Relaxed structures from a DFT study of TaCl2 adsorbed on Si-terminated TaSi2(10-12)

They can include metastable forms and reference structures, such as a clean host or a free molecule. Learned potentials proposed many of the starting structures, and made any amorphous part.

A slab (Cl2Si60Ta28), relaxed in rev-vdW-DF2 with the first 45 atoms held:
90
Lattice="14.3049 0 0 -4.6427 10.6756 0 0 0 25" pbc="T T F"
Si 10.787 1.638 6
Si 6.519 2.264 6.038
Si -0.298 5.197 6
Si 9.74 5.822 6.038
Si 2.923 8.755 6
Si -1.344 9.381 6.038
Si 13.721 0.529 6.488
Si 2.636 4.087 6.488
Si 5.857 7.646 6.488
Ta 8.317 0.564 6.88
Si 4.068 1.101 6.86
Ta 11.538 4.123 6.88
Si 7.289 4.66 6.86
Ta 0.454 7.681 6.88
Si 10.509 8.218 6.86
Ta 0.257 3.004 7.31
Ta 3.478 6.563 7.31
Ta 6.698 10.121 7.31
Ta 1.67 0.107 7.74
Ta 4.891 3.665 7.74
Ta 8.112 7.224 7.74
Si 9.069 3.049 7.759
Si -2.015 6.607 7.759
Si 1.205 10.166 7.759
Si 12.182 1.921 8.132
Si 1.098 5.48 8.132
Si 4.319 9.038 8.132
Si 6.761 2.045 8.581
Si 2.493 2.671 8.62
Si 9.981 5.604 8.581
Si 5.714 6.229 8.62
Si -1.103 9.162 8.581
Si 8.935 9.788 8.62
Si 9.695 0.936 9.069
Si -1.389 4.494 9.069
Si 1.831 8.053 9.069
Si 0.042 1.508 9.442
Si 3.263 5.067 9.442
Si 6.483 8.625 9.442
Ta 4.291 0.971 9.461
Ta 7.512 4.53 9.461
Ta 10.733 8.088 9.461
Ta 10.536 3.411 9.891
Ta -0.548 6.97 9.891
Ta 2.672 10.528 9.891
Ta 11.951 0.5 10.308
Si 5.038 3.44 10.308
Ta 0.86 4.079 10.313
Si 8.274 7.004 10.302
Ta 4.087 7.651 10.324
Si -2.818 10.555 10.306
Si 8.16 2.316 10.719
Si 11.409 5.885 10.715
Si 0.318 9.443 10.704
Si 12.782 3.075 11.162
Si 1.698 6.65 11.181
Si 9.161 9.565 11.23
Si 4.9 10.192 11.176
Si 2.698 2.463 11.254
Si 5.921 6.022 11.257
Si 5.673 1.358 11.713
Si 8.898 4.928 11.669
Si -2.22 8.47 11.719
Ta 0.273 1.399 12.026
Si 10.337 1.898 11.99
Ta 3.509 4.969 12.035
Ta 6.758 8.534 12.001
Si -0.688 5.489 12.211
Si 2.555 9.032 12.266
Ta 3.327 0.232 12.371
Ta 6.54 3.802 12.393
Ta 9.764 7.347 12.391
Ta 0.035 8.028 12.848
Si 1.128 3.853 12.949
Ta 11.129 4.432 12.851
Si 12.176 0.351 12.996
Ta 7.945 0.972 12.98
Si 4.361 7.433 12.964
Si 4.156 2.662 13.238
Si 7.407 6.233 13.219
Si -3.736 9.793 13.231
Si 12.904 2.736 13.586
Si 1.696 6.241 13.594
Si -2.231 6.863 13.63
Si 5.226 9.887 13.586
Si 0.954 10.408 13.579
Si 8.756 3.49 13.66
Ta 10.417 1.718 14.562
Cl 8.194 1.068 15.567
Cl 11.368 1.673 16.693

A slab (Cl2Si60Ta28), relaxed in rev-vdW-DF2 with the first 45 atoms held:
90
Lattice="14.3049 0 0 -4.6427 10.6756 0 0 0 25" pbc="T T F"
Si 10.787 1.638 6
Si 6.519 2.264 6.038
Si -0.298 5.197 6
Si 9.74 5.822 6.038
Si 2.923 8.755 6
Si -1.344 9.381 6.038
Si 13.721 0.529 6.488
Si 2.636 4.087 6.488
Si 5.857 7.646 6.488
Ta 8.317 0.564 6.88
Si 4.068 1.101 6.86
Ta 11.538 4.123 6.88
Si 7.289 4.66 6.86
Ta 0.454 7.681 6.88
Si 10.509 8.218 6.86
Ta 0.257 3.004 7.31
Ta 3.478 6.563 7.31
Ta 6.698 10.121 7.31
Ta 1.67 0.107 7.74
Ta 4.891 3.665 7.74
Ta 8.112 7.224 7.74
Si 9.069 3.049 7.759
Si -2.015 6.607 7.759
Si 1.205 10.166 7.759
Si 12.182 1.921 8.132
Si 1.098 5.48 8.132
Si 4.319 9.038 8.132
Si 6.761 2.045 8.581
Si 2.493 2.671 8.62
Si 9.981 5.604 8.581
Si 5.714 6.229 8.62
Si -1.103 9.162 8.581
Si 8.935 9.788 8.62
Si 9.695 0.936 9.069
Si -1.389 4.494 9.069
Si 1.831 8.053 9.069
Si 0.042 1.508 9.442
Si 3.263 5.067 9.442
Si 6.483 8.625 9.442
Ta 4.291 0.971 9.461
Ta 7.512 4.53 9.461
Ta 10.733 8.088 9.461
Ta 10.536 3.411 9.891
Ta -0.548 6.97 9.891
Ta 2.672 10.528 9.891
Ta 11.948 0.526 10.318
Si 5.051 3.443 10.303
Ta 0.866 4.055 10.306
Si 8.255 6.997 10.303
Ta 4.079 7.636 10.318
Si -2.813 10.561 10.312
Si 8.18 2.325 10.697
Si 11.389 5.87 10.703
Si 0.319 9.441 10.733
Si 2.713 2.448 11.233
Si 12.782 3.082 11.168
Si 1.697 6.649 11.156
Si 9.142 9.585 11.249
Si 4.912 10.201 11.174
Si 5.923 6.019 11.258
Si 5.658 1.367 11.692
Si 8.878 4.914 11.711
Si -2.183 8.479 11.708
Ta 0.303 1.425 12.026
Ta 3.508 4.949 12
Si -0.726 5.465 12.011
Ta 6.729 8.527 12.033
Si 10.405 1.927 12.218
Si 2.527 9.063 12.239
Ta 3.324 0.242 12.393
Ta 6.553 3.792 12.379
Ta 9.751 7.357 12.377
Ta 7.91 0.931 12.853
Ta 11.167 4.47 12.871
Si 4.335 7.444 12.949
Ta 0.061 8.013 12.938
Si 12.22 0.276 12.956
Si 1.081 3.907 12.989
Si 4.139 2.68 13.219
Si 7.384 6.224 13.239
Si -3.703 9.802 13.23
Si 1.898 6.217 13.549
Si 12.822 2.663 13.574
Si 8.862 3.318 13.623
Si 4.953 9.841 13.59
Si 0.993 10.51 13.619
Si -2.425 6.847 13.66
Ta -0.446 5.523 14.594
Cl 0.02 7.809 15.561
Cl -0.212 4.48 16.647

A slab (Cl2Si60Ta28), relaxed in rev-vdW-DF2 with the first 45 atoms held:
90
Lattice="14.3049 0 0 -4.6427 10.6756 0 0 0 25" pbc="T T F"
Si 10.787 1.638 6
Si 6.519 2.264 6.038
Si -0.298 5.197 6
Si 9.74 5.822 6.038
Si 2.923 8.755 6
Si -1.344 9.381 6.038
Si 13.721 0.529 6.488
Si 2.636 4.087 6.488
Si 5.857 7.646 6.488
Ta 8.317 0.564 6.88
Si 4.068 1.101 6.86
Ta 11.538 4.123 6.88
Si 7.289 4.66 6.86
Ta 0.454 7.681 6.88
Si 10.509 8.218 6.86
Ta 0.257 3.004 7.31
Ta 3.478 6.563 7.31
Ta 6.698 10.121 7.31
Ta 1.67 0.107 7.74
Ta 4.891 3.665 7.74
Ta 8.112 7.224 7.74
Si 9.069 3.049 7.759
Si -2.015 6.607 7.759
Si 1.205 10.166 7.759
Si 12.182 1.921 8.132
Si 1.098 5.48 8.132
Si 4.319 9.038 8.132
Si 6.761 2.045 8.581
Si 2.493 2.671 8.62
Si 9.981 5.604 8.581
Si 5.714 6.229 8.62
Si -1.103 9.162 8.581
Si 8.935 9.788 8.62
Si 9.695 0.936 9.069
Si -1.389 4.494 9.069
Si 1.831 8.053 9.069
Si 0.042 1.508 9.442
Si 3.263 5.067 9.442
Si 6.483 8.625 9.442
Ta 4.291 0.971 9.461
Ta 7.512 4.53 9.461
Ta 10.733 8.088 9.461
Ta 10.536 3.411 9.891
Ta -0.548 6.97 9.891
Ta 2.672 10.528 9.891
Ta 11.933 0.511 10.287
Si 5.055 3.469 10.343
Ta 0.871 4.063 10.335
Si 8.266 6.999 10.311
Ta 4.083 7.633 10.291
Si -2.828 10.558 10.294
Si 8.184 2.311 10.705
Si 11.401 5.874 10.688
Si 0.331 9.413 10.686
Si 2.774 2.465 11.135
Si 12.781 3.041 11.155
Si 5.935 6.06 11.229
Si 1.711 6.6 11.168
Si 4.902 10.203 11.165
Si 9.131 9.584 11.27
Si 5.672 1.377 11.592
Si 8.901 4.89 11.68
Si -2.214 8.451 11.7
Ta 6.716 8.555 12.035
Ta 0.344 1.393 12.059
Ta 3.523 4.952 12.065
Si 10.384 1.912 12.214
Si -0.75 5.486 12.152
Si 2.522 9.071 12.191
Ta 3.323 0.167 12.357
Ta 6.579 3.832 12.408
Ta 9.782 7.341 12.366
Ta 11.138 4.457 12.83
Ta 0.047 7.969 12.804
Si 12.248 0.339 12.928
Ta 7.855 0.947 12.882
Si 4.279 7.489 12.92
Si 1.048 3.926 13.029
Si 7.475 6.294 13.16
Si -3.705 9.728 13.252
Si 2.721 2.324 13.567
Si 12.937 2.808 13.587
Si 8.898 3.338 13.644
Si 1.762 6.271 13.606
Si -2.206 6.857 13.63
Si 4.966 9.877 13.584
Si 0.885 10.174 13.748
Ta 5.231 1.948 14.127
Cl 4.914 4.502 14.233
Cl 5.706 2.051 16.394

A slab (Cl2Si60Ta28), relaxed in rev-vdW-DF2 with the first 45 atoms held:
90
Lattice="14.3049 0 0 -4.6427 10.6756 0 0 0 25" pbc="T T F"
Si 10.787 1.638 6
Si 6.519 2.264 6.038
Si -0.298 5.197 6
Si 9.74 5.822 6.038
Si 2.923 8.755 6
Si -1.344 9.381 6.038
Si 13.721 0.529 6.488
Si 2.636 4.087 6.488
Si 5.857 7.646 6.488
Ta 8.317 0.564 6.88
Si 4.068 1.101 6.86
Ta 11.538 4.123 6.88
Si 7.289 4.66 6.86
Ta 0.454 7.681 6.88
Si 10.509 8.218 6.86
Ta 0.257 3.004 7.31
Ta 3.478 6.563 7.31
Ta 6.698 10.121 7.31
Ta 1.67 0.107 7.74
Ta 4.891 3.665 7.74
Ta 8.112 7.224 7.74
Si 9.069 3.049 7.759
Si -2.015 6.607 7.759
Si 1.205 10.166 7.759
Si 12.182 1.921 8.132
Si 1.098 5.48 8.132
Si 4.319 9.038 8.132
Si 6.761 2.045 8.581
Si 2.493 2.671 8.62
Si 9.981 5.604 8.581
Si 5.714 6.229 8.62
Si -1.103 9.162 8.581
Si 8.935 9.788 8.62
Si 9.695 0.936 9.069
Si -1.389 4.494 9.069
Si 1.831 8.053 9.069
Si 0.042 1.508 9.442
Si 3.263 5.067 9.442
Si 6.483 8.625 9.442
Ta 4.291 0.971 9.461
Ta 7.512 4.53 9.461
Ta 10.733 8.088 9.461
Ta 10.536 3.411 9.891
Ta -0.548 6.97 9.891
Ta 2.672 10.528 9.891
Ta 11.944 0.52 10.313
Si 5.054 3.445 10.302
Ta 0.866 4.093 10.324
Si 8.266 6.996 10.306
Ta 4.088 7.617 10.308
Si -2.825 10.557 10.308
Si 8.189 2.326 10.715
Si 11.402 5.884 10.704
Si 0.296 9.433 10.718
Si 12.782 3.091 11.18
Si 5.94 6.006 11.231
Si 1.68 6.633 11.176
Si 4.919 10.191 11.161
Si 2.7 2.463 11.258
Si 9.139 9.579 11.255
Si 5.677 1.369 11.67
Si 8.864 4.911 11.719
Si -2.19 8.475 11.713
Ta 0.288 1.41 12.036
Ta 3.537 4.975 12.001
Ta 6.714 8.515 12.026
Si 2.473 9.015 11.989
Si 10.397 1.93 12.212
Si -0.666 5.474 12.264
Ta 3.319 0.243 12.394
Ta 6.543 3.788 12.391
Ta 9.769 7.348 12.371
Ta 11.12 4.469 12.847
Si 12.212 0.296 12.948
Ta 7.908 0.873 12.851
Si 1.139 3.875 12.964
Si 4.312 7.469 12.997
Ta 0.082 8.088 12.98
Si 4.185 2.674 13.22
Si 7.349 6.234 13.232
Si -3.707 9.778 13.238
Si 12.783 2.685 13.595
Si 8.854 3.304 13.63
Si 2.003 6.328 13.584
Si -2.267 6.85 13.579
Si 5.045 9.857 13.585
Si 0.893 10.607 13.66
Ta 2.556 8.837 14.56
Cl 0.334 8.182 15.567
Cl 3.504 8.799 16.691

A slab (Cl2Si60Ta28), relaxed in rev-vdW-DF2 with the first 45 atoms held:
90
Lattice="14.3049 0 0 -4.6427 10.6756 0 0 0 25" pbc="T T F"
Si 10.787 1.638 6
Si 6.519 2.264 6.038
Si -0.298 5.197 6
Si 9.74 5.822 6.038
Si 2.923 8.755 6
Si -1.344 9.381 6.038
Si 13.721 0.529 6.488
Si 2.636 4.087 6.488
Si 5.857 7.646 6.488
Ta 8.317 0.564 6.88
Si 4.068 1.101 6.86
Ta 11.538 4.123 6.88
Si 7.289 4.66 6.86
Ta 0.454 7.681 6.88
Si 10.509 8.218 6.86
Ta 0.257 3.004 7.31
Ta 3.478 6.563 7.31
Ta 6.698 10.121 7.31
Ta 1.67 0.107 7.74
Ta 4.891 3.665 7.74
Ta 8.112 7.224 7.74
Si 9.069 3.049 7.759
Si -2.015 6.607 7.759
Si 1.205 10.166 7.759
Si 12.182 1.921 8.132
Si 1.098 5.48 8.132
Si 4.319 9.038 8.132
Si 6.761 2.045 8.581
Si 2.493 2.671 8.62
Si 9.981 5.604 8.581
Si 5.714 6.229 8.62
Si -1.103 9.162 8.581
Si 8.935 9.788 8.62
Si 9.695 0.936 9.069
Si -1.389 4.494 9.069
Si 1.831 8.053 9.069
Si 0.042 1.508 9.442
Si 3.263 5.067 9.442
Si 6.483 8.625 9.442
Ta 4.291 0.971 9.461
Ta 7.512 4.53 9.461
Ta 10.733 8.088 9.461
Ta 10.536 3.411 9.891
Ta -0.548 6.97 9.891
Ta 2.672 10.528 9.891
Ta 11.947 0.525 10.319
Si 5.051 3.443 10.303
Ta 0.866 4.055 10.306
Si 8.255 6.996 10.303
Ta 4.078 7.636 10.318
Si -2.813 10.561 10.312
Si 8.18 2.325 10.696
Si 11.388 5.87 10.703
Si 0.319 9.441 10.733
Si 2.713 2.448 11.233
Si 12.782 3.082 11.168
Si 1.697 6.649 11.156
Si 9.142 9.585 11.248
Si 4.912 10.2 11.174
Si 5.923 6.018 11.257
Si 5.658 1.367 11.692
Si 8.878 4.914 11.711
Si -2.183 8.479 11.708
Ta 0.304 1.425 12.026
Ta 3.508 4.949 12.001
Si -0.727 5.464 12.011
Ta 6.729 8.527 12.033
Si 10.405 1.927 12.218
Si 2.526 9.063 12.239
Ta 3.324 0.241 12.394
Ta 6.552 3.792 12.38
Ta 9.751 7.357 12.377
Ta 7.91 0.931 12.852
Ta 11.167 4.47 12.871
Si 4.332 7.443 12.949
Ta 0.062 8.013 12.938
Si 12.22 0.273 12.957
Si 1.082 3.906 12.99
Si 4.138 2.68 13.22
Si 7.383 6.224 13.239
Si -3.704 9.803 13.23
Si 1.897 6.216 13.549
Si 12.815 2.657 13.573
Si 8.862 3.318 13.623
Si 4.952 9.84 13.59
Si 0.993 10.511 13.619
Si -2.427 6.847 13.66
Ta -0.448 5.524 14.593
Cl 0.02 7.809 15.56
Cl -0.229 4.478 16.645
